Relaxed structures from a DFT study of interstitial H in amorphous Ga-Zn oxide (Ga:Zn = 1:2)

They can include metastable forms and reference structures, such as a clean host or a free molecule. Learned potentials proposed many of the starting structures, and made any amorphous part.

A periodic cell (Ga24HO84Zn48, charge +1), relaxed in HSE06:
157
Lattice="12.5613 0 0 0 12.5613 0 0 0 12.5613" pbc="T T T"
Zn 0.379 4.009 0.02
O 4.72 2.668 0.059
Zn 6.455 3.538 0.431
Ga 6.932 11.001 0.374
O 2.228 12.15 0.424
O 5.369 11.947 0.46
O 7.58 1.744 0.6
O 6.53 9.228 0.661
O 11.394 10.889 0.725
O 3.019 9.631 0.846
O 0.625 7.7 0.917
Ga 8.887 6.353 0.973
O 10.401 7.361 1.077
O 9.109 4.501 1.245
Zn 3.272 2.729 1.324
Zn 4.743 9.02 1.365
O 8.332 11.614 1.364
Zn 0.679 11.624 1.55
Zn 3.836 11.803 1.629
Zn 10.787 3.683 1.672
O 12.318 4.987 1.711
Ga 11.938 6.8 1.93
Ga 10.053 11.388 1.908
O 4.562 7.284 2.026
Zn 1.691 8.835 2.042
O 6.338 4.41 2.1
Zn 6.078 6.297 2.128
Ga 8.03 0.885 2.189
O 9.976 0.656 2.405
O 0.426 0.797 2.501
O 7.947 6.627 2.532
O 3.632 1.008 2.625
Ga 8.053 4.3 2.785
O 2.205 3.157 2.943
O 6.586 0.042 3.085
O 4.353 10.538 3.071
O 1.157 10.573 3.094
O 7.885 2.479 3.311
Zn 0.49 4.181 3.33
Ga 11.415 1.203 3.417
Ga 1.955 1.335 3.401
O 10.397 10.45 3.43
O 11.399 3.043 3.495
Zn 5.218 1.281 3.629
O 12.084 7.323 3.655
Zn 3.904 7.217 3.79
O 2.176 8.097 3.822
Ga 5.952 11.046 3.835
O 7.071 9.644 4.127
O 9.07 4.837 4.238
Zn 2.773 10.045 4.208
Zn 12.146 10.995 4.237
Zn 3.102 4.205 4.325
O 4.508 5.455 4.363
Zn 8.646 6.722 4.381
Zn 8.905 10.229 4.638
O 1.403 5.159 4.661
Ga 1 6.936 4.838
O 11.466 0.23 4.974
O 1.775 0.966 5.144
Ga 7.541 2.599 5.142
Zn 10.305 3.625 5.082
Zn 11.288 8.416 5.118
O 4.614 8.457 5.234
O 5.936 1.7 5.322
O 6.909 6.799 5.309
O 9.368 8.365 5.387
Ga 6.412 8.544 5.428
O 5.456 11.66 5.531
H 5.788 0.022 5.614
Ga 5.707 5.487 5.708
O 12.367 9.891 5.783
O 9.149 2.209 5.85
O 8.461 11.491 5.993
Zn 9.685 0.34 6.091
O 3.379 3.42 6.142
O 6.818 4.073 6.111
O 12.121 6.974 6.218
O 2.776 10.202 6.275
O 2.205 7.145 6.387
Zn 12.499 0.629 6.643
Ga 2.529 1.826 6.559
Ga 3.469 8.432 6.651
Zn 5.138 2.604 6.818
O 11.218 4.099 6.751
Zn 2.839 5.263 6.866
Zn 4.147 11.507 7.013
Ga 10.951 5.87 7.138
O 9.149 6.291 7.148
Ga 1.024 10.277 7.067
Ga 8.784 8.116 7.159
O 7.055 8.84 7.171
O 4.748 5.713 7.314
O 3.875 0.876 7.365
Zn 7.25 11.153 7.448
O 10.789 0.921 7.644
Zn 7.94 4.841 7.575
O 1.077 2.02 7.651
O 0.86 11.904 7.821
Zn 0.732 7.1 7.925
Zn 10.168 2.741 8.028
Zn 0.303 3.74 8.028
O 1.525 5.214 8.265
O 4.205 8.416 8.279
O 1.091 9.005 8.422
O 5.551 11.48 8.406
O 5.473 3.093 8.617
Zn 5.992 7.759 8.631
O 8.553 3.465 8.68
O 9.459 8.722 8.733
O 11.596 6.38 8.781
Ga 5.12 4.856 8.933
O 8.562 11.51 8.902
Zn 1.447 0.668 9.138
Zn 10.349 12.429 9.111
Zn 4.7 0.717 9.209
O 6.75 5.819 9.219
O 11.579 3.306 9.422
Zn 7.121 2.701 9.635
Zn 2.928 8.865 9.651
Zn 12.455 9.593 9.822
Zn 10.298 7.434 9.906
Ga 9.075 10.088 9.986
Zn 2.146 5.583 10.093
Zn 5.611 10.454 10.098
O 10.87 10.828 10.1
O 3.042 1.264 10.204
O 3.863 4.75 10.24
O 6.381 8.641 10.25
Zn 11.338 4.996 10.265
Zn 7.924 0.13 10.395
O 6.261 1.116 10.358
O 3.701 10.424 10.512
O 2.136 7.451 10.642
O 9.565 1.149 10.675
Ga 7.887 5.443 10.713
O 9.647 5.816 10.722
O 0.223 0.654 10.777
Zn 11.397 1.982 10.798
Zn 3.575 3.021 11.003
O 11.735 8.191 11.037
O 7.314 11.015 11.141
O 7.491 3.768 11.34
O 0.447 5.458 11.299
O 0.901 10.333 11.306
O 9.062 8.992 11.501
Zn 12 11.611 11.526
Ga 0.664 7.306 11.683
Zn 1.824 1.083 11.832
Ga 7.303 8.388 11.771
Ga 2.576 10.59 11.913
Zn 9.055 2.567 12.053
O 7.538 6.588 12.229
Zn 5.795 1.063 12.254
O 1.964 2.93 12.419
O 11.086 3.007 12.44
Zn 10.76 8.988 12.55

A periodic cell (Ga24HO84Zn48, charge +1), relaxed in r2SCAN:
157
Lattice="12.5613 0 0 0 12.5613 0 0 0 12.5613" pbc="T T T"
Zn 0.414 3.998 0.029
O 4.756 2.738 0.126
Ga 6.966 10.985 0.27
O 5.432 11.984 0.325
Zn 6.471 3.658 0.534
O 2.297 12.07 0.454
O 6.513 9.218 0.551
O 2.952 9.317 0.637
O 7.583 1.803 0.678
O 11.434 10.867 0.753
O 10.47 7.301 0.95
O 0.621 7.743 0.943
Ga 8.881 6.401 0.97
Zn 4.735 9.075 1.213
O 9.106 4.542 1.27
O 8.32 11.576 1.342
Zn 3.314 2.669 1.402
H 4.246 6.629 1.478
Zn 0.717 11.584 1.571
Zn 3.969 11.94 1.563
Zn 10.804 3.732 1.658
O 12.371 4.983 1.718
Ga 11.947 6.8 1.928
Ga 10.049 11.363 1.906
O 4.685 7.246 2.075
Zn 1.736 8.87 2.094
Ga 7.976 0.848 2.234
O 6.442 4.562 2.213
O 9.94 0.623 2.407
O 0.399 0.756 2.505
O 8.123 7.045 2.497
O 3.613 0.966 2.698
Zn 6.338 6.428 2.713
O 4.45 10.377 2.695
Ga 8.136 4.181 2.828
O 2.175 3.122 2.969
O 6.535 0.031 3.106
O 1.304 10.622 3.173
Ga 11.373 1.2 3.403
Ga 1.916 1.297 3.429
O 7.964 2.425 3.391
Zn 0.459 4.152 3.353
O 10.427 10.448 3.448
O 11.356 3.04 3.483
O 11.933 7.227 3.691
O 2.052 7.877 3.715
Ga 5.882 10.989 3.728
Zn 3.768 7.174 3.908
Zn 5.025 0.92 4.068
O 9.131 4.91 4.199
O 7.051 9.7 4.212
Zn 3.016 10.514 4.24
Zn 12.195 11.021 4.243
Zn 8.796 6.804 4.32
Zn 3.031 4.137 4.389
O 4.422 5.417 4.354
Zn 8.908 10.264 4.638
O 1.312 5.054 4.774
O 6.75 6.737 4.824
Ga 0.917 6.856 4.838
O 4.593 11.662 4.935
O 11.465 0.248 4.979
Zn 10.312 3.671 5.095
Zn 11.288 8.458 5.119
O 1.739 0.979 5.197
Ga 7.538 2.552 5.208
O 4.557 8.497 5.168
O 9.354 8.41 5.402
Ga 6.37 8.465 5.368
O 5.993 1.651 5.495
Ga 5.693 5.437 5.661
O 12.294 9.95 5.818
O 9.174 2.274 5.928
O 8.428 11.6 5.917
Zn 9.722 0.391 6.092
O 6.871 4.114 6.104
O 3.401 3.423 6.205
O 12.106 7.013 6.246
O 2.719 10.228 6.298
O 2.205 7.133 6.355
Zn 12.513 0.654 6.647
Ga 2.518 1.843 6.613
Ga 3.412 8.489 6.62
O 11.229 4.113 6.766
Zn 4.252 11.599 6.84
Zn 5.144 2.549 6.905
Zn 2.852 5.294 6.878
O 9.132 6.278 7.093
O 6.99 8.536 7.101
Ga 0.997 10.305 7.08
Ga 10.946 5.883 7.156
Ga 8.786 8.107 7.177
O 4.793 5.733 7.299
O 3.847 0.874 7.435
Zn 7.307 11.429 7.406
Zn 7.934 4.848 7.612
O 10.81 0.961 7.656
O 1.073 2.029 7.709
Zn 0.73 7.116 7.938
O 0.771 11.911 7.888
Zn 10.158 2.77 8.039
Zn 0.305 3.761 8.039
O 4.174 8.418 8.247
O 1.528 5.237 8.271
O 5.608 11.48 8.264
O 1.078 9.01 8.424
Zn 5.933 7.676 8.589
O 5.457 3.089 8.677
O 8.556 3.494 8.747
O 9.437 8.763 8.733
O 11.582 6.412 8.799
O 8.628 11.591 8.837
Ga 5.112 4.859 8.947
Zn 10.448 12.426 9.103
Zn 1.44 0.655 9.185
O 6.756 5.787 9.227
Zn 4.67 0.727 9.252
O 11.578 3.334 9.432
Zn 2.9 8.89 9.611
Zn 7.121 2.699 9.671
Zn 12.433 9.629 9.803
Zn 10.277 7.479 9.942
Ga 9.022 10.137 9.994
Zn 5.627 10.416 9.965
Zn 2.137 5.601 10.097
O 10.845 10.85 10.147
O 6.406 8.625 10.167
Zn 7.969 0.179 10.346
O 3.04 1.272 10.26
O 3.857 4.766 10.269
Zn 11.359 5.025 10.288
O 6.263 1.093 10.351
O 3.739 10.447 10.455
O 2.153 7.47 10.643
O 9.579 1.174 10.724
Ga 7.909 5.402 10.714
O 9.657 5.821 10.711
O 0.231 0.682 10.833
Zn 11.403 2.009 10.802
O 11.766 8.222 11.022
O 7.396 10.999 11.027
Zn 3.565 3.039 11.061
O 0.925 10.416 11.227
O 0.473 5.472 11.323
O 7.473 3.752 11.394
O 9.08 8.95 11.474
Zn 12 11.634 11.561
Ga 0.686 7.342 11.708
Ga 7.313 8.33 11.702
Zn 1.848 1.041 11.893
Ga 2.604 10.535 11.879
Zn 9.061 2.572 12.098
O 7.528 6.554 12.209
Zn 5.878 1.163 12.274
O 11.092 3.036 12.445
O 1.994 2.897 12.48
Zn 10.779 8.984 12.541

A periodic cell (Ga24HO84Zn48, charge +1), relaxed in HSE06:
157
Lattice="12.5613 0 0 0 12.5613 0 0 0 12.5613" pbc="T T T"
Zn 0.421 4.004 0.034
O 4.761 2.741 0.129
Ga 6.968 10.988 0.28
O 5.442 11.992 0.338
O 2.295 12.069 0.446
Zn 6.473 3.656 0.532
O 6.511 9.224 0.55
O 2.954 9.327 0.65
O 7.589 1.802 0.679
O 11.429 10.88 0.754
O 0.612 7.739 0.939
Ga 8.876 6.41 0.984
O 10.464 7.305 0.967
Zn 4.736 9.071 1.224
O 9.109 4.558 1.283
O 8.325 11.583 1.342
Zn 3.316 2.668 1.403
H 4.232 6.634 1.477
Zn 0.723 11.59 1.576
Zn 3.968 11.941 1.558
Zn 10.806 3.747 1.656
O 12.372 4.989 1.718
Ga 11.946 6.803 1.931
Ga 10.051 11.372 1.908
O 4.68 7.239 2.073
Zn 1.732 8.859 2.097
Ga 7.978 0.85 2.234
O 6.452 4.562 2.209
O 9.941 0.627 2.411
O 0.403 0.758 2.513
O 8.11 7.053 2.499
O 3.612 0.97 2.693
Zn 6.331 6.419 2.707
O 4.455 10.384 2.699
Ga 8.138 4.179 2.829
O 2.18 3.121 2.971
O 6.549 0.021 3.112
O 1.303 10.621 3.172
Zn 0.464 4.145 3.343
Ga 11.377 1.202 3.4
Ga 1.921 1.301 3.427
O 7.954 2.428 3.387
O 10.42 10.462 3.449
O 11.36 3.038 3.479
O 11.938 7.231 3.688
O 2.051 7.854 3.705
Ga 5.881 10.987 3.731
Zn 3.77 7.173 3.913
Zn 5.037 0.911 4.06
O 9.127 4.909 4.196
O 7.041 9.703 4.232
Zn 3.015 10.527 4.244
Zn 12.189 11.019 4.249
Zn 8.779 6.801 4.318
Zn 3.023 4.143 4.394
O 4.422 5.413 4.356
Zn 8.904 10.26 4.647
O 1.306 5.054 4.765
O 6.737 6.736 4.823
Ga 0.916 6.848 4.83
O 4.598 11.662 4.935
O 11.473 0.257 4.973
Zn 10.309 3.667 5.089
Zn 11.29 8.453 5.126
O 1.758 0.978 5.188
Ga 7.533 2.561 5.203
O 4.556 8.486 5.179
O 9.355 8.404 5.409
Ga 6.365 8.458 5.372
O 5.982 1.68 5.481
Ga 5.689 5.434 5.661
O 12.304 9.945 5.818
O 9.168 2.272 5.906
O 8.436 11.599 5.929
Zn 9.725 0.398 6.08
O 6.874 4.124 6.096
O 3.386 3.424 6.205
O 12.105 7.002 6.236
O 2.204 7.132 6.346
O 2.724 10.221 6.302
Ga 2.514 1.841 6.607
Ga 3.408 8.484 6.621
Zn 12.507 0.649 6.655
O 11.227 4.116 6.763
Zn 4.251 11.611 6.841
Zn 5.127 2.562 6.895
Zn 2.853 5.299 6.888
O 9.138 6.276 7.098
O 6.991 8.514 7.099
Ga 1.003 10.303 7.078
Ga 10.947 5.881 7.153
Ga 8.784 8.098 7.176
O 4.795 5.712 7.301
O 3.847 0.886 7.431
Zn 7.315 11.432 7.417
Zn 7.938 4.842 7.611
O 10.803 0.953 7.654
O 1.072 2.03 7.698
Zn 0.728 7.117 7.92
O 0.792 11.912 7.873
Zn 10.169 2.769 8.039
Zn 0.307 3.763 8.034
O 4.165 8.391 8.245
O 1.529 5.24 8.277
O 5.606 11.479 8.262
O 1.079 9.01 8.418
Zn 5.935 7.681 8.598
O 5.462 3.086 8.671
O 8.554 3.474 8.724
O 9.429 8.758 8.73
O 11.585 6.412 8.787
O 8.62 11.58 8.856
Ga 5.115 4.851 8.95
Zn 10.424 12.431 9.109
Zn 1.434 0.666 9.179
Zn 4.673 0.756 9.248
O 6.749 5.779 9.239
O 11.585 3.335 9.432
Zn 2.908 8.879 9.615
Zn 7.122 2.714 9.674
Zn 12.445 9.62 9.811
Zn 10.283 7.476 9.929
Ga 9.035 10.129 9.992
Zn 5.623 10.421 9.972
Zn 2.143 5.611 10.098
O 10.849 10.844 10.134
O 6.399 8.627 10.176
O 3.039 1.283 10.255
O 3.857 4.762 10.263
Zn 11.363 5.03 10.277
Zn 7.965 0.164 10.364
O 6.274 1.099 10.351
O 3.735 10.433 10.47
O 9.582 1.167 10.719
Ga 7.907 5.413 10.722
O 9.651 5.819 10.678
O 2.152 7.471 10.658
O 0.226 0.681 10.829
Zn 11.405 2.016 10.808
O 11.766 8.212 11.022
O 7.394 10.992 11.043
Zn 3.561 3.046 11.077
O 0.922 10.412 11.236
O 0.474 5.47 11.324
O 7.486 3.76 11.395
O 9.078 8.959 11.473
Zn 11.994 11.626 11.55
Ga 0.682 7.333 11.71
Ga 7.315 8.344 11.704
Zn 1.847 1.038 11.878
Ga 2.597 10.526 11.885
Zn 9.064 2.563 12.092
O 7.545 6.57 12.207
Zn 5.881 1.166 12.272
O 11.094 3.036 12.45
O 1.996 2.89 12.486
Zn 10.776 8.975 12.538

A periodic cell (Ga24HO84Zn48, charge -1), relaxed in r2SCAN:
157
Lattice="12.5613 0 0 0 12.5613 0 0 0 12.5613" pbc="T T T"
O 1.967 2.875 0.014
Zn 0.38 3.957 0.026
O 4.688 2.656 0.201
Ga 6.998 10.97 0.227
O 5.462 11.958 0.26
O 6.568 9.204 0.51
O 10.957 10.748 0.451
O 2.404 12.107 0.486
Zn 6.347 3.642 0.592
O 3.059 9.358 0.579
O 7.503 1.833 0.736
Ga 8.928 6.328 0.906
O 10.518 7.223 0.931
O 0.813 7.431 0.901
O 9.088 4.454 1.221
Zn 4.79 8.959 1.276
Zn 3.248 2.548 1.531
O 8.219 11.555 1.451
Zn 4.086 11.945 1.593
Zn 10.808 3.685 1.677
O 12.361 4.914 1.74
H 0.472 9.99 1.814
Zn 1.035 11.489 1.801
Ga 12.011 6.735 1.904
Zn 1.768 8.801 1.898
Ga 10.004 11.349 1.864
O 4.666 7.265 2.107
Ga 7.956 0.857 2.248
O 9.925 0.632 2.326
O 6.416 4.549 2.262
O 0.397 0.768 2.379
Zn 6.285 6.497 2.389
O 8.141 6.887 2.456
O 4.539 10.388 2.704
O 3.649 0.908 2.79
Ga 8.124 4.219 2.831
O 2.156 2.946 3.11
O 6.543 0.081 3.17
Ga 11.395 1.187 3.284
Zn 0.52 4.05 3.348
O 8.01 2.449 3.408
O 10.523 10.518 3.429
O 11.355 3.02 3.481
Ga 1.905 0.933 3.578
O 12.048 7.338 3.613
O 2.118 8.237 3.746
Ga 5.957 11 3.736
O 1.659 11.516 3.731
Zn 3.81 7.282 3.78
Zn 5.024 0.894 4.159
O 9.167 4.903 4.188
O 7.121 9.694 4.2
Zn 8.736 6.781 4.318
Zn 3.165 10.405 4.324
Zn 12.287 11.156 4.295
Zn 3.04 4.091 4.368
O 1.369 5.18 4.624
O 4.256 5.53 4.567
Zn 8.985 10.257 4.588
Ga 1.005 6.979 4.762
O 11.456 0.337 4.923
O 6.785 6.767 4.905
O 4.721 11.622 5.018
Zn 10.336 3.645 5.083
Zn 11.323 8.487 5.062
Ga 7.545 2.577 5.202
O 4.558 8.589 5.198
O 9.392 8.393 5.346
O 1.598 1.221 5.363
Ga 6.372 8.498 5.362
O 6.034 1.644 5.545
Ga 5.688 5.497 5.669
O 12.339 9.967 5.786
O 8.53 11.585 5.88
Zn 9.747 0.443 6.012
O 9.16 2.315 5.977
O 6.837 4.129 6.1
O 3.447 3.454 6.245
O 12.113 7.023 6.191
O 2.199 7.214 6.32
O 2.75 10.3 6.45
Zn 0.011 0.788 6.588
Ga 2.559 1.919 6.746
Ga 3.419 8.545 6.652
O 11.258 4.099 6.75
Zn 2.907 5.379 6.774
Zn 5.202 2.638 6.894
Zn 4.339 11.612 6.913
O 9.147 6.263 7.048
Ga 10.969 5.879 7.1
Ga 8.812 8.096 7.119
O 7.027 8.569 7.096
Ga 0.987 10.339 7.109
O 4.831 5.741 7.362
Zn 7.422 11.364 7.369
O 3.885 0.886 7.495
O 10.844 0.971 7.595
Zn 7.928 4.861 7.595
O 1.126 2.054 7.866
Zn 0.729 7.123 7.89
O 0.541 11.908 7.953
Zn 10.134 2.741 8.056
Zn 0.295 3.778 8.072
O 1.548 5.247 8.168
O 5.75 11.373 8.205
O 4.175 8.368 8.266
O 1.082 9.004 8.408
Zn 5.947 7.659 8.552
O 5.493 3.053 8.714
O 9.507 8.748 8.652
Zn 10.815 12.066 8.713
O 8.559 3.542 8.759
O 11.577 6.369 8.77
O 8.786 11.586 8.78
Ga 5.125 4.827 8.985
O 6.764 5.783 9.23
Zn 1.343 0.654 9.273
Zn 4.632 1.009 9.318
O 11.553 3.273 9.426
Zn 2.941 8.879 9.646
Zn 7.206 2.658 9.732
Zn 10.281 7.447 9.918
Zn 12.533 9.541 9.881
Ga 9.095 10.116 9.943
Zn 5.654 10.429 9.913
Zn 2.148 5.553 9.998
O 6.359 8.612 10.148
O 10.937 10.758 10.063
Zn 8.083 0.156 10.27
O 6.297 1.044 10.335
O 2.96 1.308 10.323
O 3.846 4.714 10.279
Zn 11.325 4.963 10.268
O 3.76 10.471 10.408
O 2.121 7.42 10.542
Ga 7.892 5.382 10.711
O 9.653 5.785 10.74
O 9.368 1.427 10.81
Zn 11.244 1.937 10.808
O 0.14 0.666 10.906
O 11.796 8.139 11.046
O 7.52 10.982 10.995
Zn 3.479 3.065 11.204
O 0.489 5.358 11.232
O 0.984 10.482 11.223
O 9.082 8.799 11.312
O 7.344 3.787 11.426
Zn 11.977 11.574 11.621
Ga 0.707 7.2 11.662
Ga 7.3 8.303 11.651
Ga 2.673 10.601 11.874
Zn 1.753 1.035 11.976
Zn 5.893 1.155 12.249
Zn 8.975 2.709 12.229
O 7.53 6.537 12.206
O 11.113 3.051 12.443
Zn 10.687 8.907 12.499

A periodic cell (Ga24HO84Zn48, charge -1), relaxed in HSE06:
157
Lattice="12.5613 0 0 0 12.5613 0 0 0 12.5613" pbc="T T T"
O 1.963 2.876 0.025
Zn 0.379 3.966 0.029
O 4.693 2.663 0.204
Ga 7.003 10.976 0.232
O 5.476 11.97 0.272
O 6.567 9.217 0.511
O 10.959 10.751 0.453
O 2.41 12.11 0.473
Zn 6.352 3.639 0.588
O 3.057 9.379 0.604
O 7.509 1.836 0.737
Ga 8.916 6.345 0.935
O 10.507 7.228 0.944
O 0.79 7.435 0.894
O 9.088 4.479 1.24
Zn 4.79 8.963 1.288
O 8.229 11.566 1.442
Zn 3.25 2.55 1.535
Zn 4.089 11.945 1.591
Zn 10.805 3.706 1.675
O 12.362 4.921 1.741
H 0.459 9.995 1.834
Zn 1.06 11.492 1.798
Ga 12.002 6.737 1.907
Zn 1.764 8.78 1.903
Ga 10.008 11.354 1.861
O 4.66 7.268 2.104
Ga 7.962 0.858 2.245
O 9.928 0.633 2.329
O 6.424 4.549 2.254
O 0.402 0.765 2.388
Zn 6.271 6.482 2.382
O 8.12 6.915 2.465
O 4.55 10.4 2.716
O 3.652 0.91 2.791
Ga 8.121 4.213 2.832
O 2.163 2.942 3.113
O 6.566 0.07 3.177
Ga 11.4 1.189 3.277
Zn 0.526 4.039 3.336
O 7.994 2.451 3.404
O 10.519 10.527 3.423
O 11.355 3.018 3.472
Ga 1.909 0.934 3.576
O 12.035 7.318 3.618
O 2.101 8.179 3.735
Ga 5.969 10.997 3.743
O 1.67 11.519 3.727
Zn 3.808 7.27 3.78
Zn 5.045 0.886 4.15
O 9.154 4.902 4.186
O 7.118 9.692 4.221
Zn 8.716 6.779 4.32
Zn 3.188 10.451 4.345
Zn 12.289 11.151 4.292
Zn 3.029 4.094 4.381
O 1.356 5.161 4.63
O 4.271 5.514 4.551
Zn 8.989 10.247 4.593
Ga 0.999 6.955 4.755
O 11.471 0.338 4.91
O 6.778 6.765 4.924
O 4.744 11.627 5.029
Zn 10.333 3.646 5.073
Zn 11.33 8.478 5.069
Ga 7.543 2.58 5.201
O 4.556 8.581 5.201
O 1.618 1.211 5.361
O 9.399 8.387 5.356
Ga 6.365 8.493 5.369
O 6.028 1.664 5.539
Ga 5.681 5.494 5.671
O 12.351 9.963 5.781
O 9.162 2.308 5.946
O 8.553 11.577 5.887
Zn 9.76 0.446 5.989
O 6.833 4.13 6.098
O 12.113 7.011 6.186
O 3.437 3.452 6.25
O 2.198 7.202 6.314
O 2.758 10.29 6.451
Zn 0.02 0.778 6.583
Ga 3.412 8.534 6.645
Ga 2.564 1.911 6.743
O 11.254 4.105 6.743
Zn 2.903 5.376 6.795
Zn 5.201 2.667 6.884
Zn 4.354 11.622 6.925
Ga 10.968 5.878 7.099
O 9.151 6.262 7.058
Ga 8.811 8.088 7.119
O 7.029 8.551 7.096
Ga 0.996 10.335 7.105
O 4.828 5.716 7.362
Zn 7.441 11.352 7.37
O 3.888 0.891 7.5
O 10.848 0.96 7.583
Zn 7.93 4.859 7.598
O 1.128 2.056 7.852
Zn 0.726 7.123 7.875
O 0.558 11.905 7.94
Zn 10.144 2.732 8.047
Zn 0.294 3.777 8.061
O 1.545 5.248 8.182
O 5.767 11.328 8.191
O 4.161 8.334 8.257
O 1.082 9.003 8.402
Zn 5.949 7.677 8.56
O 5.481 3.058 8.716
O 8.546 3.502 8.715
O 9.494 8.749 8.65
Zn 10.793 12.053 8.694
O 11.581 6.374 8.759
O 8.785 11.58 8.793
Ga 5.122 4.831 8.994
O 6.755 5.777 9.243
Zn 1.331 0.668 9.267
Zn 4.619 1.078 9.322
O 11.552 3.276 9.421
Zn 2.951 8.866 9.645
Zn 7.201 2.674 9.734
Zn 10.28 7.45 9.906
Zn 12.544 9.536 9.885
Ga 9.101 10.113 9.946
Zn 5.649 10.433 9.916
Zn 2.149 5.567 10.006
O 10.94 10.75 10.051
O 6.345 8.61 10.165
Zn 8.075 0.151 10.274
O 6.297 1.054 10.329
O 2.949 1.339 10.322
O 3.845 4.724 10.285
Zn 11.325 4.971 10.251
O 3.757 10.454 10.423
O 2.115 7.426 10.56
Ga 7.882 5.402 10.725
O 9.638 5.784 10.688
O 9.375 1.414 10.807
Zn 11.245 1.949 10.811
O 0.136 0.669 10.902
O 11.79 8.135 11.041
O 7.522 10.98 11.004
Zn 3.47 3.087 11.229
O 0.481 5.36 11.234
O 0.983 10.478 11.229
O 9.076 8.807 11.313
O 7.359 3.798 11.427
Zn 11.97 11.567 11.604
Ga 0.693 7.197 11.662
Ga 7.299 8.319 11.657
Ga 2.667 10.592 11.879
Zn 1.752 1.04 11.965
Zn 5.895 1.16 12.244
Zn 8.979 2.693 12.218
O 7.544 6.554 12.212
O 11.106 3.053 12.45
Zn 10.685 8.907 12.495

A periodic cell (Ga24HO84Zn48, charge -1), relaxed in r2SCAN:
157
Lattice="12.5613 0 0 0 12.5613 0 0 0 12.5613" pbc="T T T"
Zn 0.45 4.002 0.036
O 4.78 2.673 0.091
Ga 7.025 10.919 0.27
O 5.485 11.921 0.287
O 2.393 12.155 0.42
Zn 6.49 3.585 0.514
O 6.535 9.158 0.519
O 2.938 9.406 0.647
O 7.598 1.769 0.686
O 10.518 6.944 0.82
Ga 8.876 6.209 0.924
O 11.694 11.606 0.88
O 0.63 7.731 0.959
H 9.983 9.681 1.053
Zn 4.712 8.971 1.227
O 9.075 4.361 1.266
O 8.347 11.616 1.314
Zn 3.363 2.69 1.399
Zn 4.033 11.944 1.547
Zn 0.865 11.793 1.647
Zn 10.833 3.69 1.675
O 12.427 4.917 1.738
Ga 10.134 11.268 1.802
Ga 11.981 6.732 1.911
O 4.629 7.258 2.022
Zn 1.754 8.885 2.097
Ga 8.022 0.806 2.247
O 6.406 4.509 2.17
Zn 6.232 6.44 2.226
O 8.081 6.849 2.439
O 9.918 0.582 2.508
O 0.504 0.945 2.591
O 3.683 0.982 2.712
O 4.477 10.39 2.676
Ga 8.078 4.165 2.85
O 2.296 3.189 2.995
O 6.558 0.012 3.112
O 1.366 10.693 3.191
Ga 11.396 1.185 3.392
O 7.904 2.411 3.412
Zn 0.504 4.105 3.379
Ga 2.027 1.38 3.5
O 11.368 3.041 3.506
O 10.499 10.478 3.461
O 11.958 7.206 3.658
Zn 3.86 7.252 3.741
Ga 5.904 10.966 3.709
O 2.081 7.951 3.766
Zn 5.082 0.905 4.094
O 9.107 4.879 4.203
O 7.092 9.696 4.196
Zn 3.053 10.517 4.227
Zn 12.242 11.04 4.228
Zn 8.719 6.775 4.287
Zn 3.085 4.221 4.42
O 4.419 5.521 4.478
Zn 8.955 10.284 4.587
O 1.321 5.064 4.787
Ga 0.953 6.873 4.827
O 4.637 11.642 4.946
O 11.522 0.273 4.999
Zn 10.317 3.661 5.09
O 6.883 6.782 5.088
Zn 11.298 8.469 5.053
O 1.832 1.019 5.248
Ga 7.552 2.53 5.232
O 4.584 8.535 5.163
O 9.366 8.387 5.332
Ga 6.388 8.51 5.393
O 6.028 1.601 5.559
Ga 5.738 5.492 5.702
O 12.305 9.945 5.798
O 9.196 2.259 5.936
O 8.47 11.577 5.914
Zn 9.764 0.37 6.086
O 6.843 4.086 6.135
O 12.111 7.031 6.222
O 3.455 3.468 6.252
O 2.712 10.255 6.291
O 2.197 7.148 6.378
Zn 12.554 0.691 6.643
Ga 3.402 8.514 6.568
Ga 2.577 1.89 6.667
O 11.241 4.122 6.76
Zn 4.262 11.599 6.841
Zn 5.199 2.587 6.927
Zn 2.91 5.346 6.902
Ga 10.964 5.899 7.136
O 9.15 6.292 7.124
Ga 8.801 8.128 7.105
O 7.027 8.699 7.142
Ga 0.987 10.315 7.07
O 4.844 5.8 7.371
Zn 7.325 11.344 7.386
O 3.886 0.876 7.458
Zn 7.95 4.855 7.604
O 10.835 0.953 7.668
O 1.1 2.062 7.721
Zn 0.742 7.135 7.929
O 0.795 11.931 7.863
Zn 10.18 2.766 8.034
Zn 0.325 3.793 8.049
O 4.133 8.475 8.212
O 1.565 5.252 8.285
O 5.625 11.451 8.263
O 1.036 9.035 8.425
Zn 5.882 7.691 8.511
O 9.574 8.813 8.591
O 5.469 3.097 8.719
O 8.558 3.471 8.715
O 11.611 6.401 8.787
O 8.645 11.579 8.814
Ga 5.145 4.87 8.987
Zn 10.465 12.425 9.122
Zn 1.462 0.655 9.172
O 6.8 5.774 9.221
Zn 4.691 0.677 9.266
O 11.59 3.341 9.427
Zn 2.866 8.947 9.591
Zn 7.153 2.646 9.657
Zn 12.395 9.616 9.834
Zn 10.241 7.449 9.859
Ga 9.045 10.093 9.923
Zn 5.609 10.384 9.96
Zn 2.161 5.637 10.117
O 3.068 1.287 10.238
O 6.2 8.535 10.186
O 10.824 10.85 10.191
O 6.299 1.04 10.339
O 3.873 4.785 10.289
Zn 11.398 5.029 10.302
Zn 7.999 0.117 10.36
O 3.719 10.505 10.427
O 2.105 7.516 10.611
O 9.579 1.18 10.709
Ga 7.93 5.335 10.679
O 9.665 5.772 10.658
O 0.259 0.701 10.772
Zn 11.418 2.005 10.8
Zn 3.601 3.038 11.049
O 11.711 8.205 11.045
O 7.455 10.909 11.009
O 8.976 8.684 11.187
O 0.94 10.447 11.178
O 0.494 5.486 11.333
O 7.494 3.693 11.371
Ga 7.218 8.225 11.643
Zn 12.015 11.647 11.593
Ga 0.668 7.37 11.72
Zn 1.848 1.077 11.859
Ga 2.6 10.589 11.874
Zn 9.084 2.545 12.135
O 7.497 6.451 12.196
Zn 5.922 1.105 12.27
O 11.128 3.04 12.436
O 2.033 2.917 12.478
Zn 10.501 8.713 12.492
